Relaxed crystal structures

ZrAlAs (P4/nmm), relaxed in r2SCAN:
{"group": "P4/nmm", "origin": 1, "cell": {"a": 3.852, "c": 7.642}, "sites": [["Al", "2a", 0, 0, 0], ["Zr", "2c", 0, 0.5, 0.3076], ["As", "2c", 0, 0.5, 0.6739]]}

CaNiAl4As2 (R-3m), relaxed in r2SCAN:
{"group": "R-3m", "cell": {"a": 4.076, "c": 31.512}, "sites": [["Ni", "3a", 0, 0, 0], ["Ca", "3b", 0, 0, 0.5], ["Al", "6c", 0, 0, 0.3152], ["Al", "6c", 0, 0, 0.073], ["As", "6c", 0, 0, 0.2255]]}

CaCuAl4As2 (R-3m), relaxed in r2SCAN:
{"group": "R-3m", "cell": {"a": 4.195, "c": 30.355}, "sites": [["Cu", "3a", 0, 0, 0], ["Ca", "3b", 0, 0, 0.5], ["Al", "6c", 0, 0, 0.3134], ["Al", "6c", 0, 0, 0.0777], ["As", "6c", 0, 0, 0.226]]}

CaCoAl4As2 (R-3m), relaxed in r2SCAN:
{"group": "R-3m", "cell": {"a": 4.021, "c": 32.233}, "sites": [["Co", "3a", 0, 0, 0], ["Ca", "3b", 0, 0, 0.5], ["Al", "6c", 0, 0, 0.3142], ["Al", "6c", 0, 0, 0.0722], ["As", "6c", 0, 0, 0.2251]]}

CaRuAl4As2 (R-3m), relaxed in r2SCAN:
{"group": "R-3m", "cell": {"a": 4.066, "c": 33.1}, "sites": [["Ru", "3a", 0, 0, 0], ["Ca", "3b", 0, 0, 0.5], ["Al", "6c", 0, 0, 0.3103], ["Al", "6c", 0, 0, 0.0751], ["As", "6c", 0, 0, 0.2233]]}

CaRhAl4As2 (R-3m), relaxed in r2SCAN:
{"group": "R-3m", "cell": {"a": 4.112, "c": 32.599}, "sites": [["Rh", "3a", 0, 0, 0], ["Ca", "3b", 0, 0, 0.5], ["Al", "6c", 0, 0, 0.3127], ["Al", "6c", 0, 0, 0.0748], ["As", "6c", 0, 0, 0.2238]]}

CaIrAl4As2 (R-3m), relaxed in r2SCAN:
{"group": "R-3m", "cell": {"a": 4.131, "c": 32.603}, "sites": [["Ir", "3a", 0, 0, 0], ["Ca", "3b", 0, 0, 0.5], ["Al", "6c", 0, 0, 0.313], ["Al", "6c", 0, 0, 0.0751], ["As", "6c", 0, 0, 0.2237]]}

NaNiAl4As2 (R-3m), relaxed in r2SCAN:
{"group": "R-3m", "cell": {"a": 3.988, "c": 32.789}, "sites": [["Ni", "3a", 0, 0, 0], ["Na", "3b", 0, 0, 0.5], ["Al", "6c", 0, 0, 0.3107], ["Al", "6c", 0, 0, 0.0734], ["As", "6c", 0, 0, 0.2285]]}

NaCuAl4As2 (R-3m), relaxed in r2SCAN:
{"group": "R-3m", "cell": {"a": 4.071, "c": 32.231}, "sites": [["Cu", "3a", 0, 0, 0], ["Na", "3b", 0, 0, 0.5], ["Al", "6c", 0, 0, 0.3121], ["Al", "6c", 0, 0, 0.0747], ["As", "6c", 0, 0, 0.2286]]}

NaPdAl4As2 (R-3m), relaxed in r2SCAN:
{"group": "R-3m", "cell": {"a": 4.079, "c": 33.196}, "sites": [["Pd", "3a", 0, 0, 0], ["Na", "3b", 0, 0, 0.5], ["Al", "6c", 0, 0, 0.3085], ["Al", "6c", 0, 0, 0.0762], ["As", "6c", 0, 0, 0.2272]]}

NaPdAl4As2 (R-3m), relaxed in PBEsol:
{"group": "R-3m", "cell": {"a": 4.068, "c": 33.171}, "sites": [["Pd", "3a", 0, 0, 0], ["Na", "3b", 0, 0, 0.5], ["Al", "6c", 0, 0, 0.3083], ["Al", "6c", 0, 0, 0.0761], ["As", "6c", 0, 0, 0.2268]]}

Al5As2 (P-4m2), relaxed in r2SCAN:
{"group": "P-4m2", "cell": {"a": 4.006, "c": 26.013}, "sites": [["Al", "1a", 0, 0, 0], ["As", "2g", 0, 0.5, 0.0547], ["Al", "2f", 0.5, 0.5, 0.1094], ["As", "2g", 0, 0.5, 0.8358], ["Al", "2e", 0, 0, 0.2189], ["As", "2g", 0, 0.5, 0.2771], ["Al", "2f", 0.5, 0.5, 0.3439], ["Al", "2e", 0, 0, 0.3539], ["Al", "2g", 0, 0.5, 0.426], ["Al", "2g", 0, 0.5, 0.5779], ["Al", "1d", 0, 0, 0.5], ["Al", "1c", 0.5, 0.5, 0.5]]}

CuAl4As2 (R-3m), relaxed in r2SCAN:
{"group": "R-3m", "cell": {"a": 4.013, "c": 30.158}, "sites": [["Cu", "3a", 0, 0, 0], ["Al", "6c", 0, 0, 0.3063], ["Al", "6c", 0, 0, 0.0837], ["As", "6c", 0, 0, 0.22]]}

LiNiAl4As2 (R-3m), relaxed in r2SCAN:
{"group": "R-3m", "cell": {"a": 3.974, "c": 30.927}, "sites": [["Ni", "3a", 0, 0, 0], ["Li", "3b", 0, 0, 0.5], ["Al", "6c", 0, 0, 0.3094], ["Al", "6c", 0, 0, 0.0776], ["As", "6c", 0, 0, 0.2219]]}
